Ti2FeF9 (P-3m1)

This crystal was built from Ti2MnF9 (P-3m1; itself a constructed crystal) by replacing Mn by Fe.

Structure relaxed by PBEsol in our DFT code. Relaxed separately: the machine-learned potential CHGNet 0.3.0 and r2SCAN (our DFT code).

Computing times, on virtual CPUs of a shared AMD EPYC server
Method | k-points | One run
PBEsol (our DFT code) | 6×6×4 | 39 s on 1 CPU
r2SCAN (our DFT code) | 6×6×4 | 40 s on 1 CPU
TM (VASP) | 6×6×4 | not given
CHGNet 0.3.0 | n/a | under 1 s on 1 CPU
PBEsol+DMFT (w2dynamics) | 8×8×6 | not given
One run is the wall time to compute the 12-atom cell from scratch, at fixed geometry with those k-points, plus any analysis of its bands, orbitals and charges, which differs between methods. DMFT's k-points and times are for primitive cells, which can have fewer atoms, and one run covers its bands and all the iterations of its loop.

PBEsol often misses the gap of magnetic compounds like this one. Bulk Ti2FeF9 was computed with parallel spins. At its relaxed geometry under PBEsol, the lower of two antiparallel starts ends within 15 meV per magnetic atom, so the true order is left open.

The crystal is trigonal (P-3m1). Its primitive cell in extended XYZ format, in Å:
12
Lattice="5.4912 0 0 -2.7456 4.7555 0 0 0 6.7471" pbc="T T T"
F 2.746 0 3.374
F -1.373 2.378 3.374
F 1.373 2.378 3.374
F -1.343 3.946 1.174
F 4.088 0.81 5.573
F 0 1.62 1.174
F 2.746 3.136 5.573
F 1.343 3.946 1.174
F 1.403 0.81 5.573
Ti 0 3.17 2.218
Ti 2.746 1.585 4.529
Fe 0 0 0

Property | Method and value
Formation energy (eV/atom) | PBEsol gives −3.037
Spin moment per atom (μB) | PBEsol gives 0.25, r2SCAN gives 0.42
Volume per atom (Å³) | PBEsol gives 14.68, CHGNet 0.3.0 gives 15.68
Bulk modulus (GPa) | PBEsol gives 100, CHGNet 0.3.0 gives 79

It has no band gap in PBEsol, and the states at the Fermi level are mainly Ti d and Fe d. Local-orbital LDA in the program CP2K has no result, as it didn't converge within the allowed steps. The hybrid HSE06 in our DFT code has no result, as its electronic state failed the program's own checks. Dynamical mean-field theory (PBEsol+DMFT in w2dynamics; U = 7.2 eV and J = 0.82 eV on Fe d; U = 4.6 eV and J = 0.57 eV on Ti d; a static U of 12 eV on F p) describes the paramagnet at 600 K. Such results depend on U and J, and a gap is typically 0.6 eV off. The paramagnet is an insulator, whose states are 91% Ti and Fe d just below the gap and 93% just above. It has a gap of about 1.5 eV and unscreened d moments of up to 4.9 μB.

At 0 K, PBEsol finds no imaginary vibration at the zone centre, though r2SCAN finds it unstable, with imaginary vibration at the zone centre (down to 1181i cm⁻¹).